Relaxed structures from a DFT study of Br on N's site in free-standing monolayer h-BN

They can include metastable forms and reference structures, such as a clean host or a free molecule. Learned potentials proposed many of the starting structures, and made any amorphous part.

A slab (B81BrN80, charge +2), relaxed in r2SCAN+rVV10:
162
Lattice="22.4948 0 0 -11.2474 19.4811 0 0 0 16" pbc="T T F"
B 10 0.002 6.947
N 9.998 1.444 6.936
N 12.497 1.444 6.94
B 11.248 2.167 6.922
N 8.75 3.609 6.935
N 11.248 3.609 6.902
N 13.746 3.609 6.943
B 10.001 4.332 6.9
B 12.494 4.333 6.904
N 7.5 5.773 6.931
N 9.998 5.773 6.879
N 12.497 5.773 6.883
N 14.995 5.773 6.941
B 8.753 6.496 6.889
B 11.248 6.495 6.869
B 13.742 6.496 6.896
N 6.251 7.937 6.925
N 8.749 7.937 6.875
N 11.248 7.937 6.86
N 13.746 7.937 6.88
N 16.244 7.937 6.933
B 5.006 8.663 6.947
B 7.503 8.659 6.892
B 9.999 8.657 6.866
B 12.496 8.657 6.869
B 14.992 8.659 6.898
N -5 10.101 6.929
N 5 10.101 6.925
N 7.499 10.101 6.894
N 9.998 10.1 6.88
N 12.497 10.1 6.881
N 14.996 10.101 6.898
B -3.752 10.824 6.94
B 3.752 10.824 6.937
B 6.251 10.821 6.913
B 8.75 10.818 6.9
B 11.248 10.817 6.897
B 13.745 10.818 6.902
B 16.244 10.821 6.916
N -6.249 12.265 6.935
N -3.75 12.265 6.932
N -1.25 12.264 6.933
N 1.25 12.264 6.933
N 3.751 12.265 6.932
N 6.25 12.265 6.935
N 8.749 12.264 6.941
N 11.248 12.264 6.945
N 13.746 12.264 6.941
B -4.999 12.985 6.945
B -2.5 12.987 6.931
B 0 12.988 6.927
B 2.5 12.987 6.932
B 5 12.985 6.946
N -2.501 14.431 6.937
N 0 14.43 6.922
N 2.501 14.431 6.939
B -1.249 15.152 6.93
B 1.25 15.152 6.932
N -1.251 16.596 6.938
N 1.251 16.596 6.941
B 0 17.317 6.936
N 0 18.761 6.937
B 7.507 0.001 7.036
B 12.495 0.002 6.951
B 14.988 0.001 7.044
N 7.502 1.444 7.022
N 14.993 1.444 7.032
B 8.756 2.168 6.959
B 13.739 2.168 6.967
B 7.51 4.335 6.965
B 14.985 4.335 6.975
N 5.003 5.774 7.044
B 6.259 6.5 6.96
B 16.236 6.5 6.969
N -3.752 7.939 7.015
N 3.752 7.939 7.008
B -2.505 8.665 7.026
B 2.505 8.665 7.022
B 17.489 8.663 6.954
N -2.5 10.099 6.97
N 0 10.098 6.992
N 2.5 10.099 6.967
B -1.251 10.825 6.963
B 1.251 10.825 6.962
B 7.498 12.978 6.965
B 9.998 12.975 6.979
B 12.497 12.975 6.978
B 14.997 12.978 6.964
N -7.498 14.426 7.03
N -5.001 14.431 6.98
N 5.001 14.431 6.983
N 7.498 14.426 7.033
B -6.245 15.144 7.041
B -3.748 15.15 6.972
B 3.748 15.15 6.976
B 6.246 15.144 7.045
N -3.751 16.596 7.004
N 3.752 16.596 7.009
B -2.497 17.316 6.972
B 2.497 17.316 6.977
N -2.501 18.761 6.979
N 2.501 18.761 6.985
B 6.272 2.171 7.09
B 16.223 2.171 7.101
N 6.253 3.61 7.05
N 16.242 3.61 7.062
B 5.023 4.343 7.114
B 17.472 4.343 7.125
N 17.492 5.775 7.054
B 3.767 6.51 7.079
B 18.728 6.51 7.087
N -1.25 7.935 7.102
N 1.251 7.935 7.1
B 0 8.666 7.066
N 9.998 14.425 7.069
N 12.497 14.425 7.068
B 8.743 15.128 7.106
B 11.248 15.124 7.137
B 13.752 15.128 7.103
N -6.25 16.595 7.12
N 6.25 16.595 7.126
B -4.991 17.312 7.082
B 4.992 17.312 7.089
N -4.999 18.761 7.117
N 5 18.761 7.125
N 5.014 1.443 7.223
N 17.481 1.443 7.233
N -2.507 5.785 7.217
N 2.507 5.784 7.21
B -1.258 6.514 7.224
B 1.258 6.514 7.221
N -8.741 16.581 7.236
N 8.741 16.581 7.24
B -7.484 17.299 7.243
B 7.485 17.298 7.249
B -6.226 19.478 7.238
B 6.227 19.478 7.246
N 3.762 3.615 7.28
N 18.733 3.615 7.289
N 0 5.777 7.347
N 11.248 16.58 7.303
B 3.815 2.182 7.361
B 18.68 2.182 7.37
B 2.547 4.377 7.354
B 19.948 4.377 7.36
B 9.981 17.251 7.38
B 12.515 17.251 7.377
N -7.494 18.757 7.366
N 7.494 18.757 7.373
N -1.272 3.655 7.649
N 1.273 3.654 7.645
B 0 4.384 7.574
B -8.701 19.454 7.588
B 8.702 19.454 7.594
N 2.552 1.441 7.653
N 19.944 1.44 7.659
N -9.969 18.717 7.663
N 9.97 18.716 7.666
B 1.522 2.323 7.888
B 20.974 2.323 7.892
B 11.248 19.17 7.903
Br 0.002 1.448 9.14

A slab (B81BrN80), relaxed in r2SCAN+rVV10:
162
Lattice="22.4948 0 0 -11.2474 19.4811 0 0 0 16" pbc="T T F"
N 12.497 1.442 6.644
N 14.997 1.437 6.632
N 17.498 1.429 6.639
B 13.749 2.162 6.641
B 16.251 2.154 6.641
N 6.248 12.267 6.644
B 4.993 12.981 6.64
B 7.497 12.991 6.642
N 2.488 14.422 6.636
N 4.989 14.423 6.626
N 7.493 14.433 6.632
B 1.238 15.145 6.643
B 3.737 15.143 6.626
B 6.237 15.144 6.624
B 8.742 15.161 6.641
N 1.237 16.589 6.636
N 3.735 16.587 6.618
N 6.232 16.585 6.616
N 8.737 16.603 6.639
B 2.486 17.31 6.625
B 4.983 17.307 6.615
B 7.479 17.304 6.624
N 7.468 18.742 6.624
N 2.488 18.754 6.625
N 4.982 18.75 6.616
B 1.241 19.479 6.639
B 3.737 19.475 6.623
B 6.228 19.47 6.625
B 8.704 19.456 6.644
B 7.489 0.007 6.727
B 9.991 0.001 6.672
B 22.373 0.159 6.715
N 9.999 1.445 6.675
N 20 1.407 6.664
N 7.501 1.45 6.734
B 21.322 1.979 6.716
B 18.757 2.14 6.664
B 8.752 2.17 6.704
B 11.25 2.166 6.661
N 8.759 3.613 6.705
N 11.257 3.61 6.665
N 13.758 3.605 6.651
N 16.263 3.596 6.656
N 18.777 3.574 6.682
B -2.437 4.241 6.729
B 7.512 4.337 6.741
B 10.009 4.334 6.683
B 12.508 4.33 6.66
B 15.012 4.322 6.658
B 17.523 4.307 6.675
N -2.462 5.703 6.736
N 17.519 5.748 6.689
N 7.512 5.78 6.726
N 10.011 5.778 6.682
N 12.51 5.774 6.666
N 15.013 5.766 6.669
B -3.716 6.449 6.71
B 6.263 6.502 6.741
B 8.761 6.501 6.695
B 11.261 6.499 6.673
B 13.762 6.493 6.67
B 16.267 6.481 6.682
N -3.731 7.903 6.707
N -1.239 7.901 6.728
N 3.757 7.935 6.734
N 6.259 7.943 6.706
N 8.76 7.945 6.682
N 11.259 7.944 6.672
N 13.759 7.938 6.676
N 16.26 7.926 6.689
B -4.982 8.64 6.698
B -2.488 8.632 6.71
B 0.004 8.636 6.729
B 2.501 8.647 6.728
B 5.006 8.659 6.705
B 7.508 8.665 6.684
B 10.009 8.667 6.673
B 12.509 8.665 6.674
B 15.01 8.657 6.684
N -4.994 10.09 6.697
N -2.498 10.082 6.7
N -0.002 10.083 6.701
N 2.498 10.091 6.692
N 5.001 10.101 6.676
N 7.505 10.108 6.666
N 10.006 10.112 6.666
N 12.505 10.111 6.676
N 15.002 10.104 6.689
B -6.244 10.825 6.694
B -3.747 10.813 6.696
B -1.251 10.808 6.693
B 1.246 10.81 6.687
B 3.747 10.816 6.673
B 6.251 10.824 6.661
B 8.754 10.832 6.66
B 11.255 10.836 6.67
B 13.753 10.835 6.684
N -6.255 12.275 6.697
N -3.756 12.262 6.692
N -1.257 12.255 6.68
N 1.242 12.255 6.666
N 3.743 12.259 6.651
N 8.752 12.276 6.651
N 11.25 12.283 6.669
N 13.745 12.283 6.689
B -7.505 13.011 6.697
B -5.006 12.994 6.696
B -2.507 12.983 6.684
B -0.009 12.978 6.668
B 2.491 12.978 6.651
B 10 13.004 6.658
B 12.496 13.011 6.681
N -5.015 14.442 6.699
N -2.512 14.429 6.68
N -0.012 14.424 6.657
N -7.519 14.463 6.706
N 9.997 14.451 6.655
N 12.488 14.462 6.688
B -1.262 15.149 6.668
B -8.77 15.203 6.709
B -6.265 15.175 6.709
B -3.762 15.158 6.693
B 11.241 15.186 6.674
N -6.274 16.622 6.727
N -3.766 16.602 6.7
N -1.263 16.594 6.666
N 11.234 16.639 6.681
N -8.789 16.662 6.735
B -5.016 17.331 6.728
B -2.512 17.319 6.686
B -0.012 17.314 6.65
B 9.982 17.338 6.663
B -10.043 17.414 6.728
N -2.509 18.763 6.691
N -0.009 18.758 6.65
N 9.969 18.782 6.664
B 4.984 0.018 6.819
N 5.005 1.459 6.847
B 6.257 2.175 6.79
N -1.168 3.468 6.781
N 6.264 3.617 6.797
N 0.018 5.723 6.832
N 2.516 5.77 6.847
N 5.015 5.781 6.797
B -1.228 6.449 6.759
B 1.258 6.472 6.82
B 3.763 6.495 6.79
N 1.254 7.916 6.756
B -7.526 17.358 6.757
N -7.531 18.8 6.831
N -5.014 18.773 6.756
N -10.078 18.901 6.78
B 5.02 4.341 6.86
B 2.468 0.057 6.951
B 3.774 2.184 7.003
N 3.778 3.624 6.991
B 0.034 4.273 6.952
B 2.529 4.341 7.003
N 2.53 1.472 7.206
N 1.29 3.62 7.206
B 1.432 2.27 7.666
Br 0.555 1.763 9.385

A slab (B81BrN80, charge +1, net moment 1 μB), relaxed in r2SCAN+rVV10:
162
Lattice="22.4948 0 0 -11.2474 19.4811 0 0 0 16" pbc="T T F"
B 12.491 0 6.843
N 9.998 1.445 6.843
N 12.496 1.443 6.837
B 11.247 2.167 6.833
N 8.752 3.61 6.844
N 11.25 3.609 6.828
B 10.003 4.333 6.83
B 12.499 4.332 6.839
N 10.003 5.775 6.828
N 12.501 5.774 6.845
B 8.755 6.498 6.833
B 11.252 6.497 6.837
N 6.254 7.939 6.848
N 8.753 7.94 6.831
N 11.252 7.939 6.847
B 7.504 8.661 6.836
B 10.003 8.66 6.842
N 5 10.1 6.848
N 7.501 10.103 6.838
B 6.251 10.821 6.842
N 6.248 12.264 6.848
N -0.004 18.759 6.848
B 7.5 0.004 6.916
B 9.996 0.001 6.856
B 14.985 -0.002 6.867
N 7.5 1.447 6.898
N 14.993 1.442 6.868
N 17.488 1.438 6.927
B 6.261 2.173 6.945
B 8.753 2.169 6.858
B 13.742 2.166 6.85
B 16.234 2.165 6.896
N 6.257 3.613 6.927
N 13.749 3.608 6.852
N 16.249 3.605 6.899
B 7.509 4.335 6.87
B 14.995 4.331 6.877
B 17.493 4.329 6.929
N 5.007 5.776 6.928
N 7.505 5.776 6.852
N 15.001 5.771 6.884
N 17.502 5.766 6.931
B 3.763 6.501 6.945
B 6.259 6.5 6.871
B 13.749 6.495 6.869
B 16.247 6.493 6.91
N -3.744 7.926 6.948
N 3.754 7.936 6.898
N 13.75 7.937 6.881
N 16.25 7.934 6.918
B -4.997 8.655 6.934
B -2.497 8.653 6.949
B 2.504 8.658 6.913
B 5.005 8.66 6.862
B 12.5 8.66 6.87
B 14.998 8.659 6.905
N -4.998 10.098 6.935
N -2.499 10.094 6.935
N 0 10.094 6.92
N 2.499 10.097 6.884
N 10.001 10.104 6.855
N 12.5 10.104 6.887
N 14.998 10.102 6.918
B -6.248 10.823 6.931
B -3.749 10.82 6.934
B -1.251 10.819 6.921
B 1.249 10.819 6.894
B 3.75 10.82 6.859
B 8.751 10.822 6.851
B 11.25 10.823 6.879
B 13.748 10.824 6.911
N -6.251 12.268 6.94
N -3.752 12.264 6.931
N -1.253 12.261 6.907
N 1.247 12.261 6.877
N 3.747 12.262 6.852
N 8.75 12.267 6.867
N 11.249 12.269 6.899
N 13.746 12.27 6.928
B -7.5 12.99 6.943
B -5.001 12.988 6.939
B -2.502 12.986 6.916
B -0.003 12.984 6.887
B 2.496 12.983 6.861
B 4.996 12.982 6.851
B 7.497 12.982 6.864
B 9.998 12.985 6.893
B 12.497 12.988 6.925
N -5.005 14.434 6.942
N -2.505 14.43 6.909
N -0.005 14.428 6.876
N 2.495 14.427 6.856
N 4.995 14.426 6.858
N 7.495 14.428 6.881
N 9.997 14.434 6.917
N 12.495 14.438 6.948
B 1.244 15.149 6.861
B 3.743 15.147 6.857
B 6.242 15.143 6.876
B 8.742 15.14 6.911
B 11.246 15.149 6.946
B -3.753 15.153 6.926
B -1.254 15.151 6.888
N -3.756 16.598 6.926
N -1.255 16.595 6.878
N 1.244 16.593 6.854
N 3.743 16.592 6.86
N 6.241 16.589 6.893
N 8.74 16.591 6.939
B -2.503 17.318 6.896
B -0.005 17.315 6.859
B 2.492 17.314 6.854
B 4.988 17.31 6.879
B 7.483 17.301 6.928
N -2.503 18.762 6.885
N 2.494 18.758 6.851
N 4.99 18.756 6.887
B 6.228 19.475 6.922
B 5.006 0.008 7.035
N 19.982 1.421 7.02
N 5.006 1.451 7.027
B 18.717 2.165 6.968
N 18.754 3.598 6.962
B 5.019 4.34 6.983
B 19.997 4.322 7
N -2.488 5.754 6.989
N 2.51 5.774 7.024
B -3.746 6.487 6.955
B -1.243 6.487 7.005
B 1.26 6.496 7.028
N -1.245 7.924 6.965
N 1.253 7.93 6.962
B 0.003 8.655 6.95
N -7.505 14.44 6.96
B -8.752 15.157 6.97
B -6.252 15.156 6.959
N -8.758 16.614 7.004
N -6.257 16.605 6.977
N 11.243 16.606 6.978
B -7.5 17.326 7.018
B -5.001 17.32 6.959
B 9.984 17.291 6.981
B 12.491 17.321 7.014
N -5.003 18.766 6.968
N 7.483 18.75 6.951
N 9.972 18.759 7.029
B 8.71 19.459 7
B 21.149 2.178 7.077
N -1.216 3.575 7.072
N 3.767 3.618 7.112
N 0.01 5.757 7.076
N -10.009 18.805 7.083
N -7.506 18.776 7.086
B 11.211 19.392 7.087
B 2.514 0.019 7.202
B 3.785 2.182 7.155
B 0.024 4.332 7.193
B 2.532 4.351 7.152
N 2.53 1.458 7.381
N 1.277 3.626 7.377
B 1.43 2.269 7.735
Br 0.166 1.541 9.172

A slab (B81BrN80, charge +1, net moment 1 μB), relaxed in r2SCAN+rVV10:
162
Lattice="22.4948 0 0 -11.2474 19.4811 0 0 0 16" pbc="T T F"
N 9.998 1.444 6.947
N 12.497 1.444 6.947
B 11.248 2.166 6.936
N 8.749 3.608 6.939
N 11.248 3.608 6.918
N 13.747 3.608 6.94
B 10 4.331 6.914
B 12.496 4.331 6.914
N 7.499 5.772 6.928
N 9.998 5.773 6.892
N 12.497 5.773 6.893
N 14.996 5.772 6.929
B 6.254 6.496 6.942
B 8.751 6.495 6.896
B 11.248 6.495 6.88
B 13.745 6.495 6.897
B 16.242 6.496 6.943
N 6.249 7.936 6.913
N 8.749 7.937 6.878
N 11.248 7.937 6.865
N 13.747 7.937 6.878
N 16.246 7.936 6.914
B 5.002 8.659 6.926
B 7.501 8.659 6.888
B 9.999 8.659 6.865
B 12.497 8.659 6.865
B 14.995 8.659 6.888
B 17.493 8.659 6.926
N -4.999 10.1 6.909
N -2.499 10.098 6.938
N 2.5 10.098 6.938
N 5 10.1 6.909
N 7.499 10.101 6.88
N 9.998 10.102 6.862
N 12.497 10.102 6.862
N 14.996 10.101 6.88
B -6.249 10.822 6.894
B -3.75 10.822 6.919
B -1.25 10.822 6.939
B 1.25 10.822 6.939
B 3.751 10.822 6.919
B 6.25 10.822 6.894
B 8.749 10.822 6.873
B 11.248 10.822 6.863
B 13.746 10.822 6.872
N -6.249 12.266 6.899
N -3.75 12.264 6.915
N -1.25 12.263 6.926
N 1.25 12.263 6.926
N 3.75 12.264 6.916
N 6.25 12.266 6.9
N 8.749 12.267 6.883
N 11.248 12.267 6.873
N 13.746 12.267 6.883
B -7.498 12.985 6.9
B -4.999 12.986 6.913
B -2.499 12.986 6.922
B 0 12.986 6.926
B 2.5 12.986 6.923
B 4.999 12.986 6.914
B 7.499 12.985 6.901
B 9.998 12.985 6.886
B 12.497 12.985 6.886
N -7.499 14.432 6.924
N -5 14.431 6.929
N -2.5 14.43 6.929
N 0 14.429 6.928
N 2.5 14.429 6.93
N 5 14.431 6.931
N 7.5 14.432 6.925
N 9.999 14.433 6.909
N 12.497 14.433 6.908
B -8.747 15.147 6.934
B -6.248 15.15 6.942
B 6.248 15.149 6.943
B 8.747 15.146 6.935
B 11.248 15.147 6.916
B -3.748 15.15 6.939
B -1.249 15.151 6.933
B 1.25 15.151 6.934
B 3.749 15.15 6.94
N -1.25 16.595 6.943
N 1.25 16.595 6.944
N 11.248 16.602 6.94
B 0 17.316 6.945
N 0 18.76 6.949
B 7.503 0.001 6.994
B 9.999 0.001 6.954
B 12.496 0.001 6.954
B 14.992 0.001 6.996
N 7.499 1.444 6.991
N 14.996 1.444 6.993
B 6.258 2.168 7.028
B 8.752 2.167 6.958
B 13.743 2.166 6.959
B 16.237 2.168 7.029
N 6.25 3.608 7.01
N 16.245 3.608 7.011
B 5.01 4.334 7.047
B 7.504 4.332 6.956
B 14.992 4.332 6.957
B 17.485 4.334 7.047
N 5 5.771 6.995
N 17.495 5.771 6.996
B 3.756 6.497 7.008
B 18.739 6.497 7.008
N -3.749 7.934 6.963
N -1.249 7.931 7.011
N 1.25 7.931 7.011
N 3.75 7.934 6.962
B -2.501 8.658 6.969
B 0 8.659 6.993
B 2.502 8.658 6.969
N 0 10.097 6.954
N -8.748 16.598 6.976
N -6.25 16.597 6.978
N -3.75 16.595 6.961
N 3.751 16.595 6.962
N 6.251 16.597 6.979
N 8.748 16.598 6.977
B -7.494 17.313 7.009
B -4.996 17.315 6.988
B -2.498 17.316 6.958
B 2.498 17.316 6.959
B 4.996 17.315 6.99
B 7.494 17.312 7.01
B 9.993 17.303 6.974
B 12.502 17.304 6.974
N -9.991 18.773 7.016
N -4.999 18.761 7.023
N -2.5 18.76 6.967
N 2.5 18.76 6.968
N 4.999 18.76 7.025
N 9.991 18.773 7.016
B 11.247 19.401 6.953
B 5.009 -0.002 7.078
B 17.486 -0.002 7.079
N 5.002 1.443 7.092
N 17.494 1.443 7.093
N 3.753 3.608 7.15
N 18.743 3.608 7.15
N -2.5 5.77 7.08
N 2.5 5.77 7.079
B -1.253 6.498 7.085
B 1.253 6.499 7.085
N -7.498 18.762 7.09
N 7.499 18.762 7.091
B 3.776 2.171 7.191
B 18.719 2.171 7.191
B 2.519 4.344 7.178
B 19.977 4.344 7.178
N 0 5.768 7.163
B -8.732 19.474 7.164
B 8.733 19.474 7.163
B 0 4.35 7.318
N 2.513 1.434 7.363
N 19.983 1.434 7.362
N -1.253 3.616 7.362
N 1.254 3.616 7.364
B 1.393 2.24 7.61
B 21.104 2.239 7.607
Br 0.001 1.603 9.138

A slab (B81BrN80, charge +2), relaxed in HSE06:
162
Lattice="22.4557 0 0 -11.2278 19.4472 0 0 0 16" pbc="T T F"
N 11.228 3.602 6.927
B 9.984 4.325 6.924
B 12.472 4.325 6.918
N 9.981 5.763 6.891
N 12.475 5.763 6.886
B 8.738 6.485 6.91
B 11.228 6.484 6.873
B 13.718 6.485 6.901
N 8.733 7.923 6.894
N 11.228 7.923 6.862
N 13.723 7.923 6.888
B 7.49 8.644 6.928
B 9.982 8.642 6.875
B 12.474 8.642 6.873
B 14.966 8.644 6.922
N 7.486 10.083 6.932
N 9.981 10.083 6.889
N 12.475 10.083 6.887
N 14.97 10.083 6.929
B 8.734 10.8 6.921
B 11.228 10.799 6.902
B 13.722 10.8 6.92
N 11.228 12.243 6.949
B 9.983 0.002 7.035
B 12.473 0.002 7.029
N 9.981 1.442 6.999
N 12.475 1.442 6.993
B 8.742 2.165 7.013
B 11.228 2.164 6.969
B 13.715 2.165 7.001
N 8.734 3.603 6.971
N 13.722 3.603 6.959
B 7.496 4.328 7.002
B 14.96 4.328 6.988
N 7.487 5.763 6.963
N 14.969 5.763 6.95
B 6.249 6.489 7.004
B 16.208 6.489 6.992
N 6.24 7.924 6.974
N 16.216 7.924 6.966
B 4.998 8.649 7.016
B 17.458 8.649 7.009
N -4.991 10.084 6.999
N 4.992 10.084 7.003
B -3.745 10.806 7.034
B 3.746 10.805 7.036
B 6.24 10.802 6.973
B 16.216 10.803 6.971
N -6.238 12.243 6.998
N -3.743 12.244 7.038
N 3.744 12.244 7.037
N 6.238 12.243 6.996
N 8.733 12.243 6.961
N 13.723 12.243 6.963
B -4.99 12.962 7.033
B 4.99 12.962 7.03
B 7.484 12.955 7.003
B 9.98 12.952 6.987
B 12.476 12.952 6.989
B 14.972 12.956 7.006
N 0 18.728 7.037
B 7.495 0.002 7.113
B 14.961 0.002 7.099
N 7.49 1.442 7.083
N 14.966 1.442 7.067
B 6.262 2.168 7.141
B 16.194 2.168 7.124
N 6.243 3.604 7.094
N 16.213 3.604 7.077
B 17.442 4.336 7.146
N 4.995 5.765 7.096
N 17.461 5.765 7.083
B 3.761 6.5 7.143
B 18.695 6.5 7.133
N -3.746 7.926 7.078
N 3.747 7.926 7.086
B -2.501 8.651 7.11
B 2.501 8.651 7.115
N -2.496 10.083 7.073
N 0 10.082 7.11
N 2.496 10.083 7.076
B -1.249 10.807 7.083
B 1.249 10.807 7.084
N -1.248 12.244 7.067
N 1.248 12.244 7.067
B -2.495 12.965 7.057
B 0 12.966 7.067
B 2.496 12.965 7.056
N -7.484 14.401 7.073
N -4.991 14.405 7.071
N -2.496 14.406 7.068
N 0 14.405 7.065
N 2.496 14.405 7.063
N 4.992 14.405 7.065
N 7.484 14.401 7.068
N 9.98 14.4 7.074
N 12.476 14.4 7.077
B -6.234 15.117 7.107
B -3.741 15.123 7.083
B -1.247 15.125 7.068
B 1.247 15.125 7.065
B 3.741 15.123 7.076
B 6.234 15.117 7.099
B 8.727 15.102 7.122
B 11.228 15.098 7.141
B 13.729 15.102 7.127
N -3.744 16.567 7.11
N -1.248 16.567 7.068
N 1.248 16.567 7.064
N 3.744 16.567 7.1
B -2.492 17.286 7.085
B 0 17.287 7.056
B 2.492 17.286 7.076
N -2.495 18.728 7.075
N 2.496 18.728 7.065
B 5.014 4.336 7.161
N -1.249 7.923 7.186
N 1.249 7.923 7.189
B 0 8.652 7.164
N -6.238 16.565 7.183
N 6.238 16.565 7.172
B -4.982 17.282 7.163
B 4.982 17.282 7.151
N -4.989 18.728 7.188
N 4.99 18.728 7.173
N 5.006 1.442 7.27
N 17.45 1.441 7.253
N 3.756 3.609 7.326
N 18.7 3.609 7.312
N -2.504 5.776 7.264
N 2.504 5.776 7.272
B -1.257 6.503 7.287
B 1.257 6.503 7.291
N -8.725 16.552 7.258
N 8.726 16.552 7.25
N 11.228 16.552 7.306
B -7.472 17.268 7.283
B 7.472 17.268 7.272
B -6.215 19.445 7.289
B 6.215 19.445 7.273
B 3.808 2.178 7.403
B 18.648 2.178 7.388
B 2.543 4.369 7.404
B 19.913 4.37 7.394
N 0 5.767 7.406
B 9.963 17.221 7.384
B 12.493 17.221 7.388
N -7.481 18.724 7.403
N 7.481 18.724 7.39
B 0 4.375 7.617
B -8.687 19.42 7.614
B 8.686 19.42 7.604
N 2.548 1.438 7.685
N 19.907 1.438 7.675
N -1.272 3.648 7.682
N 1.271 3.649 7.687
N -9.952 18.682 7.677
N 9.951 18.682 7.672
B 1.518 2.317 7.922
B 20.935 2.317 7.916
B 11.227 19.133 7.913
Br -0.003 1.437 9.138

A slab (B81BrN80, charge +1, net moment 1 μB), relaxed in HSE06:
162
Lattice="22.4557 0 0 -11.2278 19.4472 0 0 0 16" pbc="T T F"
N 12.48 5.764 6.847
B 11.233 6.486 6.85
B 13.726 6.485 6.848
N 11.233 7.926 6.847
N 13.728 7.924 6.849
B 12.48 8.645 6.848
N 9.985 10.087 6.848
B 9.979 0.002 6.9
B 12.47 0 6.872
B 14.959 -0.001 6.863
N 7.488 1.445 6.946
N 9.981 1.443 6.891
N 12.474 1.441 6.864
N 14.967 1.439 6.859
N 17.459 1.435 6.887
B 8.738 2.165 6.909
B 11.228 2.164 6.871
B 13.718 2.162 6.857
B 16.206 2.161 6.868
B 18.686 2.161 6.924
N 8.738 3.605 6.896
N 11.232 3.603 6.861
N 13.726 3.602 6.851
N 16.222 3.599 6.867
N 18.723 3.591 6.921
B 7.497 4.328 6.922
B 9.986 4.326 6.871
B 12.478 4.325 6.851
B 14.97 4.323 6.855
B 17.464 4.321 6.889
N 7.493 5.766 6.903
N 9.986 5.765 6.861
N 14.976 5.761 6.853
N 17.473 5.756 6.886
B -3.738 6.475 6.915
B 6.25 6.489 6.923
B 8.741 6.487 6.873
B 16.22 6.482 6.867
N -3.736 7.912 6.906
N 3.748 7.923 6.948
N 6.244 7.926 6.897
N 8.739 7.926 6.861
N 16.223 7.92 6.868
B -4.987 8.64 6.884
B -2.492 8.637 6.923
B 4.997 8.646 6.91
B 7.492 8.646 6.871
B 9.986 8.646 6.85
B 14.974 8.644 6.859
N -4.988 10.08 6.885
N -2.494 10.076 6.911
N 0 10.076 6.934
N 2.496 10.079 6.925
N 4.993 10.083 6.891
N 7.489 10.086 6.86
N 12.479 10.087 6.851
N 14.973 10.085 6.865
B -6.236 10.805 6.878
B -3.742 10.801 6.897
B -1.248 10.8 6.918
B 1.248 10.801 6.923
B 3.744 10.802 6.9
B 6.24 10.803 6.87
B 8.737 10.804 6.851
B 11.231 10.805 6.851
B 13.725 10.806 6.862
N -6.24 12.248 6.888
N -3.745 12.243 6.9
N -1.25 12.24 6.91
N 1.245 12.24 6.908
N 3.741 12.241 6.887
N 6.238 12.243 6.862
N 8.735 12.246 6.851
N 11.23 12.249 6.857
N 13.723 12.25 6.873
B -7.486 12.969 6.89
B -4.992 12.966 6.9
B -2.498 12.963 6.906
B -0.003 12.962 6.907
B 2.492 12.961 6.894
B 4.988 12.96 6.871
B 7.485 12.96 6.855
B 9.982 12.963 6.857
B 12.476 12.967 6.873
N -7.492 14.416 6.912
N -4.996 14.41 6.914
N -2.5 14.405 6.91
N -0.004 14.403 6.902
N 2.491 14.402 6.886
N 4.986 14.401 6.865
N 7.483 14.403 6.857
N 9.981 14.41 6.868
N 12.474 14.415 6.893
B -8.737 15.133 6.921
B -6.241 15.131 6.927
B -3.746 15.127 6.919
B -1.252 15.125 6.907
B 1.243 15.123 6.892
B 3.737 15.12 6.873
B 6.231 15.116 6.861
B 8.728 15.115 6.868
B 11.227 15.124 6.893
N -3.749 16.57 6.935
N -1.253 16.566 6.908
N 1.243 16.564 6.886
N 3.737 16.563 6.868
N 6.23 16.56 6.866
N 8.725 16.562 6.887
N 11.224 16.579 6.925
B -2.498 17.288 6.923
B -0.005 17.286 6.894
B 2.488 17.284 6.874
B 4.979 17.28 6.866
B 7.47 17.271 6.883
B 9.967 17.262 6.928
N -2.498 18.73 6.924
N -0.004 18.727 6.888
N 2.49 18.725 6.867
N 4.982 18.723 6.868
N 7.47 18.718 6.901
B 6.217 19.441 6.884
B 8.694 19.425 6.948
B 7.487 0.005 6.953
N 19.948 1.418 6.972
B 6.251 2.169 6.992
N 6.247 3.607 6.978
B -2.49 4.311 6.968
B 5.011 4.333 7.031
N -2.482 5.742 6.96
N 5 5.767 6.979
B -1.24 6.475 6.994
B 3.757 6.49 6.992
N -1.242 7.909 6.957
N 1.252 7.916 6.99
B 0.003 8.639 6.962
B 2.5 8.643 6.954
N -8.744 16.587 6.965
N -6.247 16.578 6.96
B -9.987 17.295 6.974
B -7.488 17.297 6.998
B -4.992 17.291 6.963
N -4.995 18.734 6.99
N 9.955 18.726 6.978
B 4.997 0.008 7.054
N 4.998 1.449 7.063
B 21.115 2.169 7.05
N -1.212 3.565 7.051
N 0.01 5.745 7.08
N 2.506 5.764 7.06
B 1.258 6.484 7.052
N -7.495 18.744 7.085
N -9.994 18.775 7.059
B 11.188 19.362 7.054
B 2.508 0.02 7.199
B 3.778 2.178 7.186
N 3.76 3.611 7.151
B 0.024 4.322 7.192
B 2.528 4.343 7.183
N 2.523 1.454 7.398
N 1.273 3.619 7.389
B 1.421 2.262 7.746
Br 0.142 1.535 9.153
